Relaxed crystal structures

Hg2NpO4 (C2/c), relaxed in r2SCAN+rVV10:
{"group": "C2/c", "cell": {"a": 9.35, "b": 11.443, "c": 5.766, "beta": 122.69}, "sites": [["Np", "4e", 0, 0.0791, 0.25], ["Hg", "8f", 0.3595, 0.1491, 0.2338], ["O", "8f", 0.1377, 0.9562, 0.2114], ["O", "8f", 0.1397, 0.2004, 0.224]]}

Hg2NpO4 (C2/c), relaxed in r2SCAN+rVV10:
{"group": "C2/c", "cell": {"a": 9.285, "b": 15.151, "c": 5.762, "beta": 143.57}, "sites": [["Np", "4e", 0, 0.0598, 0.25], ["Hg", "8f", 0.3981, 0.1766, 0.318], ["O", "8f", 0.1887, 0.9655, 0.3329], ["O", "8f", 0.2144, 0.1529, 0.3975]]}
